Relaxed structures: I-43d Cu15Si4(110) on Cmcm HfGe2(010)

2 cells of Cu15Si4(110) on 9 of HfGe2(010), with [1-1-1] along [201]; the film is strained by +1.8% and −4.1% in the plane and +1.4% along its normal. The learned potential PET-MAD placed the film on the substrate, for up to three pairs of terminations. DFT then relaxed up to 6 Å on each side of the interface, with the rest of the substrate held and the rest of the film rigid, and the same atoms of each slab alone.

The interface (120 Cu, 72 Ge, 36 Hf and 32 Si atoms), relaxed in r2SCAN+rVV10:
260
Lattice="3.7328 7.5595 0 -14.9311 3.7797 0 0 0 40.32" pbc="T T F"
Ge -6.533 1.896 6.608
Ge -2.8 1.896 6.608
Ge 0.933 1.896 6.608
Ge -12.128 3.79 6.628
Ge -8.396 3.79 6.628
Ge -4.663 3.79 6.628
Ge -0.93 3.79 6.628
Ge -10.266 5.676 6.608
Ge -6.533 5.676 6.608
Ge -2.8 5.676 6.608
Ge 0.933 5.676 6.608
Ge -12.128 7.57 6.628
Ge -8.396 7.57 6.628
Ge -4.663 7.57 6.628
Ge -0.93 7.57 6.628
Ge 2.803 7.57 6.628
Ge -10.266 9.456 6.608
Ge -6.533 9.456 6.608
Hf -4.666 1.889 8.916
Hf -0.933 1.889 8.916
Hf -12.132 5.669 8.916
Hf -8.399 5.669 8.916
Hf -4.666 5.669 8.916
Hf -0.933 5.669 8.916
Hf 2.8 5.669 8.916
Hf -8.399 9.449 8.916
Hf -4.666 9.449 8.916
Ge -13.998 3.778 9.277
Ge -10.265 3.778 9.277
Ge -6.532 3.778 9.277
Ge -2.8 3.778 9.277
Ge 0.933 3.778 9.277
Ge -10.265 7.558 9.277
Ge -6.532 7.558 9.277
Ge -2.8 7.558 9.277
Ge 0.933 7.558 9.277
Ge -12.132 3.78 11.171
Ge -8.399 3.78 11.171
Ge -4.666 3.78 11.171
Ge -0.933 3.78 11.171
Ge -12.132 7.559 11.171
Ge -8.399 7.559 11.171
Ge -4.666 7.559 11.171
Ge -0.933 7.559 11.171
Ge 2.8 7.559 11.171
Hf -6.532 1.89 11.867
Hf -2.8 1.89 11.867
Hf 0.933 1.89 11.867
Hf -10.265 5.67 11.867
Hf -6.532 5.67 11.867
Hf -2.8 5.67 11.867
Hf 0.933 5.67 11.867
Hf -10.265 9.449 11.867
Hf -6.532 9.449 11.867
Ge -4.666 1.89 14.024
Ge -0.933 1.89 14.024
Ge -13.998 3.78 14.016
Ge -10.265 3.78 14.016
Ge -6.532 3.78 14.016
Ge -2.8 3.78 14.016
Ge 0.933 3.78 14.016
Ge -12.132 5.67 14.024
Ge -8.399 5.67 14.024
Ge -4.666 5.67 14.024
Ge -0.933 5.67 14.024
Ge 2.8 5.67 14.024
Ge -10.265 7.559 14.016
Ge -6.532 7.559 14.016
Ge -2.8 7.559 14.016
Ge 0.933 7.559 14.016
Ge -8.399 9.449 14.024
Ge -4.666 9.449 14.024
Hf -12.156 3.83 16.135
Hf -0.993 3.789 16.145
Hf -12.09 7.516 16.147
Hf -8.374 7.567 16.146
Hf -8.343 3.719 16.157
Hf -4.66 3.739 16.159
Hf -0.902 7.55 16.169
Hf 2.779 7.547 16.15
Hf -4.678 7.623 16.18
Ge 0.994 5.641 16.76
Ge -10.223 9.454 16.943
Ge -6.605 9.48 16.927
Ge -6.428 1.873 17.041
Ge 0.746 1.87 16.964
Ge -10.06 5.665 16.984
Ge -2.955 5.677 17.002
Ge -6.529 5.638 17.095
Ge -2.775 1.854 17.214
Ge -12.132 5.655 18.336
Ge -0.896 5.65 18.391
Ge 2.787 5.765 18.691
Ge -4.657 9.418 18.757
Hf 0.945 3.731 18.959
Hf -10.269 3.841 19.047
Ge -8.414 9.425 19.045
Hf -6.565 7.487 19.055
Hf -2.678 7.544 19.137
Hf -13.998 3.848 19.232
Hf -2.772 3.791 19.2
Hf -10.286 7.504 19.178
Hf -6.555 3.79 19.251
Hf 0.835 7.575 19.337
Ge -4.631 5.646 19.5
Ge -0.915 1.955 19.803
Ge -4.686 1.971 19.919
Ge -8.497 5.637 19.923
Cu -0.54 5.339 20.698
Cu -12.262 5.766 20.701
Cu -12.266 8.497 20.881
Cu -5.973 9.539 20.944
Cu -4.604 7.578 21.087
Cu -12.025 3.158 21.181
Cu -6.73 1.811 21.291
Cu -6.578 5.79 21.296
Cu 2.709 7.471 21.292
Cu -8.264 8.044 21.277
Cu -2.798 5.75 21.389
Cu -2.785 2.224 21.47
Cu 0.786 3.249 21.707
Cu -10.259 4.711 21.748
Cu -1.094 7.64 21.665
Cu -5.077 3.664 21.947
Cu -8.046 3.771 21.963
Cu -10.518 7.144 21.963
Si -13.855 4.495 22.073
Cu -10.348 9.594 22.055
Cu 1.081 5.725 22.365
Si -1.383 4.087 22.494
Si -4.732 5.9 22.644
Si -8.563 6.138 22.832
Cu -6.333 7.664 22.913
Si 0.851 7.972 22.894
Cu -0.812 1.839 23.026
Si -6.844 10.003 22.963
Cu -3.12 7.705 23.188
Cu -12.275 5.84 23.259
Si -12.12 8.247 23.381
Si -6.642 2.545 23.508
Cu -12.583 3.311 23.703
Cu -6.645 5.097 23.698
Cu 2.928 7.032 23.684
Cu -2.975 5.206 23.841
Cu -8.536 8.384 23.779
Cu -2.869 2.709 23.909
Cu -0.659 6.288 23.959
Cu 0.51 3.711 24.142
Cu -9.607 4.334 24.114
Cu -1.089 8.744 24.251
Cu -5.034 9.274 24.292
Cu -10.383 6.798 24.482
Cu -14.021 4.899 24.688
Cu -4.953 3.727 24.753
Cu -4.709 6.689 24.786
Cu -10.591 9.303 24.856
Cu 1.695 5.595 25.294
Cu -8.239 6.108 25.268
Cu 1.02 7.98 25.255
Cu -1.492 4.415 25.419
Cu -7.193 10.132 25.358
Cu -7.538 3.656 25.463
Si -11.675 4.886 25.582
Si -2.32 6.774 25.632
Cu -12.472 7.11 25.69
Cu -3.079 8.95 25.718
Cu -0.945 2.137 25.853
Cu -6.553 7.849 25.866
Si -3.334 2.617 26.219
Si -6.122 5.434 26.235
Si 3.215 7.322 26.187
Si -8.923 8.271 26.211
Cu -3.729 4.998 26.566
Cu -9.329 10.668 26.566
Cu -9.611 4.286 26.681
Cu -0.278 6.176 26.681
Si 0.429 3.939 26.812
Si -5.17 9.609 26.812
Cu -13.724 5.372 27.074
Cu -10.392 6.542 27.07
Cu -4.392 7.262 27.074
Cu -1.06 8.432 27.07
Cu -5.401 3.293 27.239
Cu -11 8.963 27.239
Cu -2.176 0.892 27.59
Cu -7.775 6.562 27.59
Cu -1.891 3.818 27.741
Cu -7.49 9.487 27.741
Cu -7.558 4.057 27.954
Cu 1.774 5.947 27.954
Cu -11.57 4.593 28.108
Cu -2.238 6.483 28.108
Cu -12.678 7.254 28.288
Cu -3.346 9.144 28.288
Cu -5.724 5.601 28.596
Cu 3.608 7.491 28.596
Cu -3.679 2.302 28.793
Cu -0.262 2.421 28.767
Cu -9.278 7.972 28.793
Cu -5.861 8.09 28.767
Si -9.295 5.371 28.996
Si 0.037 7.261 28.996
Cu -9.447 2.987 29.067
Cu -0.115 4.877 29.067
Cu -3.625 4.694 29.292
Cu -9.224 10.363 29.292
Si -5.818 3.286 29.578
Si -11.417 8.956 29.578
Si -13.27 5.183 29.692
Si -3.938 7.073 29.692
Cu -11.056 6.558 29.897
Cu -1.724 8.448 29.897
Cu -1.938 1.035 30.175
Si -1.886 3.465 30.234
Cu -7.538 6.705 30.175
Si -7.486 9.135 30.234
Cu -11.246 4.2 30.539
Cu -7.7 4.273 30.532
Cu -1.914 6.09 30.539
Cu 1.632 6.163 30.532
Cu -13.091 7.46 30.751
Cu -3.759 9.35 30.751
Cu -5.267 5.308 31.019
Cu -10.867 10.978 31.019
Cu -4.172 2.742 31.147
Cu -9.771 8.412 31.147
Cu -0.041 2.176 31.212
Cu -5.64 7.846 31.212
Cu -9.601 2.776 31.52
Cu -0.269 4.666 31.52
Cu -9.401 5.7 31.45
Cu -0.069 7.59 31.45
Cu -2.876 4.601 32.282
Cu -12.947 5.088 32.283
Cu -3.615 6.978 32.283
Cu -8.475 10.27 32.282
Cu -6.315 3.405 32.413
Cu -11.915 9.075 32.413
Cu -2.165 2.302 32.478
Cu -7.764 7.972 32.478
Si -7.072 5.731 32.593
Si 2.26 7.621 32.593
Cu -11.274 6.803 32.737
Cu -1.942 8.693 32.737
Si 1.33 3.549 33.105
Si -10.78 4.49 33.078
Si -1.448 6.38 33.078
Si -4.269 9.218 33.105
Cu -8.498 4.004 33.34
Cu 0.834 5.894 33.34
Cu -4.925 5.127 33.486
Cu -10.524 10.796 33.486
Cu -0.103 1.759 33.648
Si -4.191 2.915 33.578
Cu -5.702 7.428 33.648
Si -9.79 8.584 33.578
Cu -0.899 4.11 33.774
Cu -9.113 6.345 33.772
Cu 0.219 8.235 33.772
Cu -6.498 9.78 33.774

The strained slab of I-43d Cu15Si4(110) alone (120 Cu and 32 Si atoms), relaxed in r2SCAN+rVV10:
152
Lattice="3.7328 7.5595 0 -14.9311 3.7797 0 0 0 25.92" pbc="T T F"
Cu -12.238 5.766 6.495
Cu -2.908 7.664 6.497
Cu -6.591 2.767 6.69
Cu -12.184 8.438 6.685
Cu -12.163 3.239 6.827
Cu -2.833 5.133 6.815
Cu -6.637 5.338 7.027
Cu 2.701 7.226 7.025
Cu -2.734 2.67 7.197
Cu -8.328 8.334 7.201
Cu -10.299 4.698 7.386
Cu -0.975 6.593 7.395
Cu -4.847 1.466 7.581
Cu 0.951 3.189 7.583
Cu -10.445 7.131 7.577
Cu -4.663 8.856 7.572
Si -13.903 4.508 7.713
Si -4.573 6.399 7.708
Cu -4.746 3.955 7.917
Cu -10.344 9.617 7.921
Cu -8.27 3.704 8.137
Cu 1.065 5.602 8.126
Si -1.099 4.266 8.162
Si -6.703 9.936 8.18
Si -8.521 6.123 8.338
Si 0.813 8.016 8.335
Cu -0.843 1.834 8.554
Cu -6.443 7.498 8.57
Cu -12.174 5.816 9.008
Cu -2.856 7.716 9.013
Si -6.495 2.553 9.101
Si -12.099 8.218 9.097
Cu -12.363 3.368 9.316
Cu -3.014 5.263 9.301
Cu -6.487 5.155 9.381
Cu 2.852 7.054 9.38
Cu -2.814 2.775 9.583
Cu -8.417 8.446 9.585
Cu -9.877 4.459 9.794
Cu -0.538 6.341 9.797
Cu 0.524 3.636 9.937
Cu -5.064 9.29 9.936
Cu -4.731 1.253 10.131
Cu -10.331 6.925 10.133
Cu -14.024 4.809 10.266
Cu -4.69 6.676 10.267
Cu -4.919 3.734 10.47
Cu -10.528 9.399 10.473
Cu -8.212 6.115 10.812
Cu 1.12 8.005 10.812
Cu -7.603 3.691 10.992
Cu -1.556 4.442 11.001
Cu 1.736 5.583 10.992
Cu -7.147 10.11 10.997
Si -11.687 4.881 11.283
Si -2.354 6.772 11.281
Cu -12.417 7.113 11.377
Cu -3.079 9.007 11.383
Cu -0.92 2.156 11.484
Cu -6.517 7.823 11.481
Si -6.105 5.444 11.847
Si 3.229 7.337 11.846
Si -3.308 2.595 11.88
Si -8.907 8.265 11.881
Cu -3.719 4.996 12.191
Cu -9.318 10.665 12.191
Cu -9.6 4.283 12.305
Cu -0.268 6.173 12.305
Si 0.44 3.936 12.437
Si -5.159 9.606 12.437
Cu -13.713 5.369 12.699
Cu -10.381 6.54 12.695
Cu -4.381 7.259 12.699
Cu -1.049 8.43 12.695
Cu -5.39 3.291 12.863
Cu -10.989 8.96 12.863
Cu -2.165 0.889 13.215
Cu -7.764 6.559 13.215
Cu -1.881 3.815 13.365
Cu -7.48 9.485 13.365
Cu -7.547 4.054 13.578
Cu 1.784 5.944 13.578
Cu -11.559 4.59 13.732
Cu -2.227 6.48 13.732
Cu -12.667 7.251 13.913
Cu -3.335 9.141 13.913
Cu -5.713 5.599 14.22
Cu 3.618 7.489 14.22
Cu -3.668 2.299 14.418
Cu -0.251 2.418 14.392
Cu -9.268 7.969 14.418
Cu -5.85 8.088 14.392
Si -9.285 5.368 14.62
Si 0.047 7.258 14.62
Cu -9.436 2.985 14.691
Cu -0.105 4.874 14.691
Cu -3.614 4.691 14.916
Cu -9.213 10.361 14.916
Si -5.808 3.283 15.203
Si -11.407 8.953 15.203
Si -13.26 5.181 15.317
Si -3.928 7.07 15.317
Cu -11.045 6.555 15.521
Cu -1.713 8.445 15.521
Cu -1.928 1.032 15.799
Cu -7.527 6.702 15.799
Si -1.876 3.462 15.858
Si -7.475 9.132 15.858
Cu -11.235 4.197 16.163
Cu -7.689 4.27 16.156
Cu -1.903 6.087 16.163
Cu 1.643 6.16 16.156
Cu -13.08 7.457 16.375
Cu -3.749 9.347 16.375
Cu -5.257 5.305 16.643
Cu -10.856 10.975 16.643
Cu -0.03 2.173 16.837
Cu -4.162 2.739 16.771
Cu -5.629 7.843 16.837
Cu -9.761 8.409 16.771
Cu -9.591 2.773 17.145
Cu -0.259 4.663 17.145
Cu -9.39 5.697 17.075
Cu -0.058 7.587 17.075
Cu -2.865 4.598 17.906
Cu -12.937 5.085 17.907
Cu -3.605 6.975 17.907
Cu -8.465 10.267 17.906
Cu -6.305 3.402 18.038
Cu -11.904 9.072 18.038
Cu -2.154 2.3 18.102
Cu -7.754 7.969 18.102
Si -7.062 5.729 18.218
Si 2.27 7.618 18.218
Cu -11.263 6.8 18.361
Cu -1.931 8.69 18.361
Si 1.34 3.546 18.73
Si -10.77 4.487 18.703
Si -1.438 6.377 18.703
Si -4.259 9.216 18.73
Cu -8.487 4.001 18.964
Cu 0.845 5.891 18.964
Cu -4.914 5.124 19.11
Cu -10.513 10.794 19.11
Si -4.181 2.912 19.202
Si -9.78 8.582 19.202
Cu -0.092 1.756 19.272
Cu -5.691 7.425 19.272
Cu -0.888 4.107 19.398
Cu -9.102 6.342 19.396
Cu 0.23 8.232 19.396
Cu -6.487 9.777 19.398

The interface (120 Cu, 72 Ge, 36 Hf and 32 Si atoms), relaxed in r2SCAN+rVV10:
260
Lattice="3.7328 7.5595 0 -14.9311 3.7797 0 0 0 40.32" pbc="T T F"
Ge -6.533 1.896 6.529
Ge -2.8 1.896 6.529
Ge 0.933 1.896 6.529
Ge -12.128 3.79 6.548
Ge -8.396 3.79 6.548
Ge -4.663 3.79 6.548
Ge -0.93 3.79 6.548
Ge -10.266 5.676 6.529
Ge -6.533 5.676 6.529
Ge -2.8 5.676 6.529
Ge 0.933 5.676 6.529
Ge -12.128 7.57 6.548
Ge -8.396 7.57 6.548
Ge -4.663 7.57 6.548
Ge -0.93 7.57 6.548
Ge 2.803 7.57 6.548
Ge -10.266 9.456 6.529
Ge -6.533 9.456 6.529
Hf -4.666 1.889 8.836
Hf -0.933 1.889 8.836
Hf -12.132 5.669 8.836
Hf -8.399 5.669 8.836
Hf -4.666 5.669 8.836
Hf -0.933 5.669 8.836
Hf 2.8 5.669 8.836
Hf -8.399 9.449 8.836
Hf -4.666 9.449 8.836
Ge -13.998 3.778 9.197
Ge -10.265 3.778 9.197
Ge -6.532 3.778 9.197
Ge -2.8 3.778 9.197
Ge 0.933 3.778 9.197
Ge -10.265 7.558 9.197
Ge -6.532 7.558 9.197
Ge -2.8 7.558 9.197
Ge 0.933 7.558 9.197
Ge -12.132 3.78 11.091
Ge -8.399 3.78 11.091
Ge -4.666 3.78 11.091
Ge -0.933 3.78 11.091
Ge -12.132 7.559 11.091
Ge -8.399 7.559 11.091
Ge -4.666 7.559 11.091
Ge -0.933 7.559 11.091
Ge 2.8 7.559 11.091
Hf -6.532 1.89 11.787
Hf -2.8 1.89 11.787
Hf 0.933 1.89 11.787
Hf -10.265 5.67 11.787
Hf -6.532 5.67 11.787
Hf -2.8 5.67 11.787
Hf 0.933 5.67 11.787
Hf -10.265 9.449 11.787
Hf -6.532 9.449 11.787
Ge -4.666 1.89 13.945
Ge -0.933 1.89 13.945
Ge -13.998 3.78 13.937
Ge -10.265 3.78 13.937
Ge -6.532 3.78 13.937
Ge -2.8 3.78 13.937
Ge 0.933 3.78 13.937
Ge -12.132 5.67 13.945
Ge -8.399 5.67 13.945
Ge -4.666 5.67 13.945
Ge -0.933 5.67 13.945
Ge 2.8 5.67 13.945
Ge -10.265 7.559 13.937
Ge -6.532 7.559 13.937
Ge -2.8 7.559 13.937
Ge 0.933 7.559 13.937
Ge -8.399 9.449 13.945
Ge -4.666 9.449 13.945
Hf -0.937 3.69 16.057
Hf -12.079 3.798 16.089
Hf -8.407 3.784 16.107
Hf -4.689 3.796 16.094
Hf -12.12 7.546 16.079
Hf -4.671 7.525 16.095
Hf -8.376 7.59 16.106
Hf -0.97 7.634 16.054
Hf 2.799 7.573 16.054
Ge -10.205 9.486 16.682
Ge -2.802 1.882 16.849
Ge 0.744 5.688 16.826
Ge -6.477 9.458 16.83
Ge -6.564 1.917 16.89
Ge -13.993 5.618 16.894
Ge -2.637 5.645 16.919
Ge -10.217 5.695 16.936
Ge -6.624 5.677 16.856
Ge 2.804 5.732 18.248
Ge -4.695 5.65 18.395
Ge -8.332 9.489 18.575
Ge -12.13 5.721 18.715
Ge -4.742 1.825 18.786
Ge -4.643 9.515 18.799
Hf 0.877 3.855 18.87
Hf 0.889 7.505 18.933
Ge -0.941 1.863 19.024
Hf -2.849 3.729 18.994
Ge -8.388 5.787 18.995
Hf -2.837 7.441 19.033
Hf -10.276 7.685 19.111
Hf -13.944 3.758 19.249
Hf -6.521 3.862 19.343
Hf -6.447 7.617 19.317
Hf -10.277 3.873 19.39
Ge -0.981 5.634 19.743
Cu 2.778 5.667 20.561
Cu -4.425 5.408 20.742
Cu -12.303 6.972 20.817
Cu -6.23 1.689 20.916
Cu -8.479 9.669 21.029
Cu -2.424 1.78 21.117
Cu 0.565 2.004 21.078
Cu -8.559 2.445 21.219
Cu -8.423 7.201 21.157
Si -4.406 3.149 21.396
Si -8.374 4.717 21.393
Cu -4.61 7.692 21.368
Cu 0.538 4.426 21.537
Si 0.986 6.835 21.506
Cu -2.248 4.378 21.73
Si -12.46 4.521 21.682
Cu -10.357 5.837 21.791
Si -2.566 6.76 21.792
Si -10.525 8.332 21.858
Cu -0.634 0.208 22.117
Cu -6.464 6.096 22.146
Cu -0.7 8.326 22.245
Si -6.626 8.538 22.308
Cu -10.45 3.443 22.359
Cu -6.566 3.656 22.465
Si -0.897 2.715 22.709
Cu 2.396 5.557 22.977
Cu -0.679 5.938 22.989
Cu -9.731 10.365 23.104
Cu -4.267 4.867 23.161
Cu -12.098 6.851 23.165
Cu -2.928 8.742 23.16
Cu -8.819 7.81 23.44
Cu -3.19 2.459 23.459
Cu -14.025 5.246 23.648
Cu -8.341 5.149 23.713
Cu -4.867 7.283 23.744
Cu -8.735 2.298 23.794
Cu 1.138 7.518 23.781
Cu 0.638 4.017 23.983
Cu -11.814 4.542 24.176
Cu -2.669 6.488 24.308
Cu -7.472 9.716 24.41
Cu -5.341 2.952 24.472
Cu -1.843 4.19 24.454
Cu -10.848 8.622 24.502
Si -6.058 5.256 24.687
Si 3.324 7.158 24.717
Cu -1.196 1.867 24.924
Cu -6.922 7.421 24.863
Cu -0.925 8.22 24.926
Cu -10.226 6.294 24.957
Si -9.816 3.914 25.296
Si -0.422 5.873 25.365
Si -12.633 6.697 25.393
Si -3.332 8.623 25.403
Cu -7.446 3.449 25.61
Cu 1.923 5.354 25.643
Cu -3.954 4.676 25.723
Cu -9.515 10.378 25.722
Si -3.297 2.421 25.93
Si -8.904 8.104 25.937
Cu -14.119 4.998 26.225
Cu -8.134 5.69 26.162
Cu -4.808 6.887 26.208
Cu 1.222 7.61 26.198
Cu 0.222 3.637 26.341
Cu -5.377 9.307 26.341
Cu -11.484 5.016 26.693
Cu -2.152 6.906 26.693
Cu -5.6 2.272 26.843
Cu -11.199 7.942 26.843
Cu -1.935 4.401 27.056
Cu -7.534 10.071 27.056
Cu -5.947 4.938 27.21
Cu -11.546 10.607 27.21
Cu -1.456 1.929 27.391
Cu -7.055 7.598 27.391
Cu -9.433 4.056 27.698
Cu -0.101 5.946 27.698
Cu -13.019 6.404 27.912
Cu -9.568 6.544 27.924
Cu -3.687 8.294 27.912
Cu -0.235 8.434 27.924
Si -13.037 3.836 28.128
Si -3.705 5.726 28.128
Cu -3.813 3.316 28.227
Cu -9.412 8.986 28.227
Cu -7.331 3.123 28.399
Cu 2.001 5.013 28.399
Si -0.152 3.633 28.722
Si -7.644 5.526 28.732
Si 1.688 7.416 28.732
Si -5.751 9.303 28.722
Cu 0.113 1.246 29.13
Cu -5.486 6.916 29.13
Si -5.559 1.928 29.344
Cu -11.293 5.183 29.265
Cu -1.961 7.073 29.265
Si -11.158 7.598 29.344
Cu -5.503 4.505 29.539
Cu -11.102 10.175 29.539
Cu -2.107 4.635 29.605
Cu -7.706 10.305 29.605
Cu -2.007 2.164 29.851
Cu -7.606 7.834 29.851
Cu -8.985 3.89 30.067
Cu 0.348 5.78 30.067
Cu -13.275 6.609 30.34
Cu -3.943 8.498 30.34
Cu -9.425 6.292 30.465
Cu -0.093 8.182 30.465
Cu -13.147 4.059 30.651
Cu -3.815 5.949 30.651
Cu -4.095 3.082 30.859
Cu -9.694 8.752 30.859
Cu -6.79 3.128 31.04
Cu -7.134 5.575 31.012
Cu 2.198 7.465 31.012
Cu -12.389 8.797 31.04
Cu -0.478 3.747 31.154
Cu -6.077 9.416 31.154
Si -10.755 4.431 31.528
Si -1.423 6.321 31.528
Cu -11.336 6.805 31.948
Cu -2.004 8.694 31.948
Cu 0.035 1.484 32.044
Cu -5.565 7.154 32.044
Si -2.301 1.935 32.257
Cu -2.674 4.428 32.336
Si -7.9 7.604 32.257
Cu -8.274 10.098 32.336
Si -5.064 4.811 32.428
Si -10.663 10.48 32.428
Cu -8.659 3.703 32.587
Cu 0.673 5.592 32.587
Si 1.411 3.34 32.767
Si -4.188 9.01 32.767
Cu -12.674 4.901 32.917
Cu -3.342 6.791 32.917
Cu -9.435 5.945 33.074
Cu -0.103 7.835 33.074
Cu -4.165 2.735 33.32
Cu -9.764 8.405 33.32
Cu -7.075 5.581 33.407
Cu 2.256 7.471 33.407
Cu -6.485 3.185 33.475
Cu -0.822 3.364 33.522
Cu -12.084 8.854 33.475
Cu -6.422 9.034 33.522
Cu -10.646 3.889 33.861
Cu -1.314 5.779 33.861

The strained slab of I-43d Cu15Si4(110) alone (120 Cu and 32 Si atoms), relaxed in r2SCAN+rVV10:
152
Lattice="3.7328 7.5595 0 -14.9311 3.7797 0 0 0 26.88" pbc="T T F"
Cu -12.083 6.694 6.88
Cu -2.751 8.586 6.879
Cu -2.637 1.52 7.232
Cu -5.076 4.959 7.228
Cu -8.238 7.189 7.231
Cu -10.677 10.627 7.228
Cu 0.627 1.813 7.264
Cu -4.971 7.483 7.264
Si -8.206 4.8 7.439
Si 1.127 6.69 7.439
Cu -8.359 2.396 7.607
Cu 0.974 4.285 7.607
Cu -2.862 3.973 7.717
Cu -8.463 9.641 7.718
Si -4.816 2.594 7.831
Si -12.355 4.518 7.849
Si -3.021 6.409 7.85
Si -10.417 8.262 7.832
Cu -10.152 5.915 8.19
Cu -0.819 7.806 8.189
Si -0.949 2.956 8.544
Cu -10.299 3.533 8.501
Cu -0.966 5.424 8.501
Si -6.549 8.624 8.543
Cu -1.012 0.546 8.73
Cu -6.612 6.215 8.729
Cu -6.633 3.755 8.806
Cu 2.698 5.645 8.808
Cu -12.107 6.992 9.233
Cu -2.776 8.881 9.232
Cu -4.243 4.958 9.488
Cu -9.842 10.63 9.488
Cu -3.151 2.004 9.571
Cu -8.75 7.673 9.57
Cu -14.011 5.495 9.783
Cu -4.679 7.383 9.783
Cu -8.482 4.98 9.89
Cu 0.85 6.871 9.89
Cu -8.742 2.299 10.056
Cu 0.591 4.19 10.056
Cu -11.787 4.67 10.253
Cu -2.455 6.559 10.254
Cu -2.004 4.12 10.493
Cu -7.604 9.789 10.493
Cu -5.204 2.97 10.578
Cu -10.802 8.64 10.579
Si -6.097 5.274 10.918
Si 3.235 7.164 10.919
Cu -1.163 1.9 10.978
Cu -6.762 7.57 10.977
Cu -10.237 6.34 11.131
Cu -0.905 8.23 11.131
Si -9.869 3.906 11.486
Si -0.536 5.796 11.486
Si -12.653 6.736 11.487
Si -3.321 8.626 11.487
Cu -7.415 3.462 11.794
Cu 1.917 5.352 11.794
Cu -3.964 4.689 11.945
Cu -9.563 10.358 11.946
Si -3.266 2.439 12.035
Si -8.865 8.109 12.035
Cu -14.123 5.025 12.333
Cu -8.11 5.745 12.261
Cu -4.791 6.914 12.333
Cu 1.222 7.635 12.261
Cu 0.216 3.654 12.463
Cu -5.383 9.323 12.463
Cu -11.49 5.032 12.815
Cu -2.158 6.922 12.815
Cu -5.606 2.288 12.966
Cu -11.205 7.958 12.966
Cu -1.941 4.418 13.178
Cu -7.54 10.087 13.178
Cu -5.953 4.954 13.333
Cu 3.379 6.844 13.333
Cu -1.462 1.945 13.513
Cu -7.061 7.614 13.513
Cu -9.439 4.072 13.82
Cu -0.107 5.962 13.82
Cu -13.025 6.421 14.034
Cu -9.574 6.56 14.047
Cu -3.694 8.31 14.034
Cu -0.242 8.45 14.047
Si -13.044 3.852 14.25
Si -3.712 5.742 14.25
Cu -3.82 3.332 14.349
Cu -9.419 9.002 14.349
Cu -7.337 3.14 14.521
Cu 1.995 5.029 14.521
Si -0.158 3.649 14.844
Si -5.758 9.319 14.844
Si -7.65 5.542 14.854
Si 1.682 7.432 14.854
Cu 0.106 1.263 15.252
Cu -5.493 6.932 15.252
Cu -11.299 5.2 15.387
Cu -1.967 7.089 15.387
Si -5.565 1.944 15.466
Si -11.164 7.614 15.466
Cu -5.509 4.521 15.661
Cu -2.113 4.652 15.728
Cu -11.108 10.191 15.661
Cu -7.712 10.321 15.728
Cu -2.013 2.181 15.974
Cu -7.612 7.85 15.974
Cu -8.991 3.907 16.19
Cu 0.341 5.796 16.19
Cu -13.281 6.625 16.462
Cu -3.949 8.515 16.462
Cu -9.431 6.308 16.587
Cu -0.099 8.198 16.587
Cu -13.153 4.075 16.773
Cu -3.821 5.965 16.773
Cu -4.101 3.098 16.981
Cu -9.7 8.768 16.981
Cu -7.141 5.591 17.135
Cu 2.191 7.481 17.135
Cu -6.796 3.144 17.162
Cu -12.396 8.813 17.162
Cu -0.484 3.763 17.276
Cu -6.083 9.432 17.276
Si -10.761 4.447 17.65
Si -1.43 6.337 17.65
Cu -11.342 6.821 18.07
Cu -2.01 8.711 18.07
Cu 0.028 1.5 18.166
Cu -5.571 7.17 18.166
Si -2.307 1.951 18.379
Si -7.906 7.621 18.379
Cu -2.681 4.445 18.458
Cu -8.28 10.114 18.458
Si -5.07 4.827 18.551
Si -10.669 10.496 18.551
Cu -8.665 3.719 18.709
Cu 0.666 5.609 18.709
Si 1.405 3.356 18.889
Si -4.194 9.026 18.889
Cu -12.68 4.917 19.04
Cu -3.348 6.807 19.04
Cu -9.441 5.961 19.196
Cu -0.109 7.851 19.196
Cu -4.171 2.751 19.442
Cu -9.77 8.421 19.442
Cu -7.082 5.598 19.529
Cu 2.25 7.488 19.529
Cu -6.491 3.201 19.597
Cu -0.829 3.38 19.644
Cu -12.09 8.87 19.597
Cu -6.428 9.05 19.644
Cu -10.652 3.905 19.983
Cu -1.32 5.795 19.983
